Relaxed point defects in La3Si6N11 (P4bm)

Each is one defect in a periodic cell, named by the atoms that it adds and removes. Nearby atoms may have rearranged, and its site needn't be the most stable one. Unless it was free, the lattice is the bulk crystal's, which may come from another functional.

One N vacancy (La18N65Si36, net moment 1 μB), relaxed in r2SCAN:
119
Lattice="10.1968 0 0 0 10.1968 0 10.1968 10.1968 14.5484" pbc="T T T"
La 6.902 1.803 0.038
La 5.098 5.098 0.004
La 3.295 8.394 0.038
La 10.197 10.197 0.004
La 1.834 3.264 0.064
La 8.363 6.932 0.064
Si 3.884 1.214 0.22
Si 8.997 3.899 0.22
Si 1.199 6.298 0.22
Si 6.312 8.983 0.22
N 10.197 5.098 0.339
N 2.327 0.803 0.888
N 9.426 2.367 0.885
N 4.295 2.771 0.888
N 7.465 4.328 0.885
N 2.732 5.869 0.885
N 5.902 7.426 0.888
N 0.771 7.83 0.885
N 7.869 9.393 0.888
Si 9.387 2.129 2.595
Si 4.282 2.982 2.603
Si 7.227 4.289 2.595
Si 2.97 5.908 2.595
Si 5.915 7.215 2.603
Si 11.007 8.068 2.595
Si 8.081 9.38 2.603
Si 2.116 11.014 2.603
N 5.901 3.28 3.109
N 3.275 4.299 3.131
N 6.922 5.898 3.131
N 4.296 6.917 3.109
N 9.397 8.373 3.131
N 12.016 9.395 3.109
N 8.378 10.999 3.109
N 10.996 12.02 3.131
N 8.618 3.519 3.389
N 11.776 6.678 3.389
N 6.673 8.622 3.382
N 3.524 11.771 3.382
La 5.098 5.098 4.859
La 8.355 6.941 4.933
La 13.45 8.352 4.917
La 10.197 10.197 4.859
La 6.943 12.042 4.917
La 12.039 13.453 4.933
Si 9.005 3.907 5.061
Si 11.388 6.29 5.061
Si 6.289 9.006 5.059
Si 3.908 11.387 5.059
N 10.197 5.098 5.176
N 5.098 10.197 5.171
N 7.476 4.34 5.733
N 12.917 5.857 5.733
N 5.854 7.477 5.731
N 10.955 7.819 5.733
N 7.818 9.441 5.731
N 12.576 10.952 5.731
N 9.438 12.575 5.733
N 4.343 12.916 5.731
Si 13.157 5.896 7.442
Si 5.895 7.236 7.44
Si 10.995 8.059 7.442
Si 8.059 9.4 7.44
Si 12.335 10.993 7.44
Si 9.399 12.335 7.442
Si 14.499 13.157 7.44
Si 7.236 14.497 7.442
N 6.914 5.915 7.953
N 14.479 6.912 7.955
N 9.38 8.382 7.953
N 12.011 9.381 7.955
N 8.383 11.013 7.955
N 11.013 12.012 7.953
N 5.914 13.481 7.955
N 13.48 14.479 7.953
N 11.762 6.663 8.236
N 6.662 8.633 8.231
N 13.731 11.761 8.231
N 8.632 13.73 8.236
La 10.197 10.197 9.694
La 15.295 15.295 9.694
La 8.351 6.944 9.761
La 13.449 8.351 9.762
La 6.945 12.043 9.762
La 12.042 13.45 9.761
Si 16.485 9.007 9.909
Si 14.106 11.386 9.909
Si 9.007 14.105 9.915
Si 11.387 16.485 9.915
N 15.295 10.197 10.04
N 10.197 15.295 10.041
N 16.055 7.472 10.571
N 10.959 7.823 10.579
N 7.823 9.437 10.571
N 12.57 10.957 10.571
N 9.435 12.571 10.579
N 14.535 12.922 10.571
N 7.473 14.533 10.579
N 12.921 16.057 10.579
Si 18.265 9.395 12.279
Si 12.325 10.998 12.279
Si 9.393 12.33 12.289
Si 14.494 13.167 12.279
Si 17.429 14.491 12.289
Si 13.162 16.099 12.289
Si 16.097 17.424 12.279
Si 11.001 18.26 12.289
N 12.021 9.385 12.799
N 18.569 11.009 12.799
N 11.006 12.01 12.799
N 16.107 13.471 12.799
N 13.482 14.486 12.799
N 17.108 16.105 12.799
N 14.483 17.119 12.799
N 9.387 18.58 12.799
N 13.725 11.767 13.066
N 18.82 13.721 13.087
N 11.77 16.869 13.087
N 16.866 18.823 13.066
